Relaxed crystal structures

ZrSn2O6 (P42/mnm), relaxed in HSE06:
{"group": "P4_2/mnm", "cell": {"a": 4.795, "c": 9.626}, "sites": [["Zr", "2a", 0, 0, 0], ["Sn", "4e", 0, 0, 0.3335], ["O", "4f", 0.3082, 0.3082, 0], ["O", "8j", 0.304, 0.304, 0.3314]]}

Ba2ZrTiO6 (Fm-3m), relaxed in HSE06:
{"group": "Fm-3m", "cell": {"a": 8.161}, "sites": [["Ba", "8c", 0.25, 0.25, 0.25], ["Zr", "4a", 0, 0, 0], ["Ti", "4b", 0.5, 0.5, 0.5], ["O", "24e", 0.2574, 0, 0]]}

Ba3Zr2TiO9 (P-3m1), relaxed in HSE06:
{"group": "P-3m1", "cell": {"a": 5.821, "c": 7.135}, "sites": [["Ba", "1a", 0, 0, 0], ["Ba", "2d", "1/3", "2/3", 0.6639], ["Ti", "1b", 0, 0, 0.5], ["Zr", "2d", "1/3", "2/3", 0.1727], ["O", "3e", 0.5, 0, 0], ["O", "6i", 0.1612, 0.8388, 0.3404]]}

Ba2ZrSnO6 (P4/mmm), relaxed in HSE06:
{"group": "P4/mmm", "cell": {"a": 4.164, "c": 16.578}, "sites": [["Ba", "1a", 0, 0, 0], ["Ba", "2g", 0, 0, 0.2462], ["Ba", "1b", 0, 0, 0.5], ["Sn", "2h", 0.5, 0.5, 0.1235], ["Zr", "2h", 0.5, 0.5, 0.3735], ["O", "1c", 0.5, 0.5, 0], ["O", "2h", 0.5, 0.5, 0.2467], ["O", "1d", 0.5, 0.5, 0.5], ["O", "4i", 0, 0.5, 0.1238], ["O", "4i", 0, 0.5, 0.3739]]}

Ba2ZrTiO6 (R-3m), relaxed in HSE06:
{"group": "R-3m", "cell": {"a": 5.771, "c": 28.332}, "sites": [["Ba", "3a", 0, 0, 0], ["Ba", "3b", 0, 0, 0.5], ["Ba", "6c", 0, 0, 0.2465], ["Zr", "6c", 0, 0, 0.3766], ["Ti", "6c", 0, 0, 0.1261], ["O", "9d", 0.5, 0, 0.5], ["O", "9e", 0.5, 0, 0], ["O", "18h", 0.1603, 0.8397, 0.0861]]}

ZrSn2O6 (Cmmm), relaxed in HSE06:
{"group": "Cmmm", "cell": {"a": 20.351, "b": 6.779, "c": 3.205}, "sites": [["Zr", "2a", 0, 0, 0], ["Zr", "2c", 0.5, 0, 0.5], ["Sn", "4g", 0.3331, 0, 0], ["Sn", "4h", 0.1681, 0, 0.5], ["O", "4g", 0.1037, 0, 0], ["O", "4g", 0.2321, 0, 0], ["O", "4g", 0.4343, 0, 0], ["O", "4j", 0, 0.1936, 0.5], ["O", "8q", 0.1671, 0.3061, 0.5]]}

Zr3Sn7O20 (P2/m), relaxed in HSE06:
{"group": "P2/m", "cell": {"a": 23.968, "b": 3.201, "c": 4.794, "beta": 89.67}, "sites": [["Zr", "1a", 0, 0, 0], ["Zr", "2m", 0.2021, 0, 0.0036], ["Sn", "2m", 0.4016, 0, 0.0028], ["Sn", "2n", 0.1011, 0.5, 0.5019], ["Sn", "2n", 0.3031, 0.5, 0.505], ["Sn", "1h", 0.5, 0.5, 0.5], ["O", "2m", 0.0624, 0, 0.3078], ["O", "2m", 0.2644, 0, 0.313], ["O", "2m", 0.4615, 0, 0.3094], ["O", "2m", 0.6585, 0, 0.302], ["O", "2m", 0.8603, 0, 0.3037], ["O", "2n", 0.1627, 0.5, 0.2004], ["O", "2n", 0.363, 0.5, 0.1957], ["O", "2n", 0.5599, 0.5, 0.19], ["O", "2n", 0.7585, 0.5, 0.1927], ["O", "2n", 0.9606, 0.5, 0.1964]]}

ZrSn2O6 (Pnnm), relaxed in HSE06:
{"group": "Pnnm", "cell": {"a": 14.394, "b": 4.799, "c": 3.202}, "sites": [["Zr", "2a", 0, 0, 0], ["Sn", "4g", 0.332, 0.004, 0], ["O", "4g", 0.1036, 0.3111, 0], ["O", "4g", 0.4344, 0.3049, 0], ["O", "4g", 0.7678, 0.3024, 0]]}

Zr3Sn7O20 (P2/c), relaxed in HSE06:
{"group": "P2/c", "cell": {"a": 24.009, "b": 5.73, "c": 5.233, "beta": 90.3}, "sites": [["Zr", "2e", 0, 0.1763, 0.25], ["Sn", "4g", 0.1011, 0.666, 0.2651], ["Sn", "4g", 0.1995, 0.1661, 0.2675], ["Zr", "4g", 0.3006, 0.6764, 0.2572], ["Sn", "4g", 0.4017, 0.166, 0.2468], ["Sn", "2f", 0.5, 0.6647, 0.25], ["O", "4g", 0.0557, 0.3938, 0.4361], ["O", "4g", 0.2549, 0.3907, 0.427], ["O", "4g", 0.4547, 0.3922, 0.4203], ["O", "4g", 0.6538, 0.3907, 0.4124], ["O", "4g", 0.8536, 0.3916, 0.4052], ["O", "4g", 0.1541, 0.1084, 0.595], ["O", "4g", 0.3562, 0.1063, 0.5732], ["O", "4g", 0.5534, 0.1095, 0.5816], ["O", "4g", 0.7551, 0.1062, 0.5593], ["O", "4g", 0.9543, 0.1093, 0.5781]]}
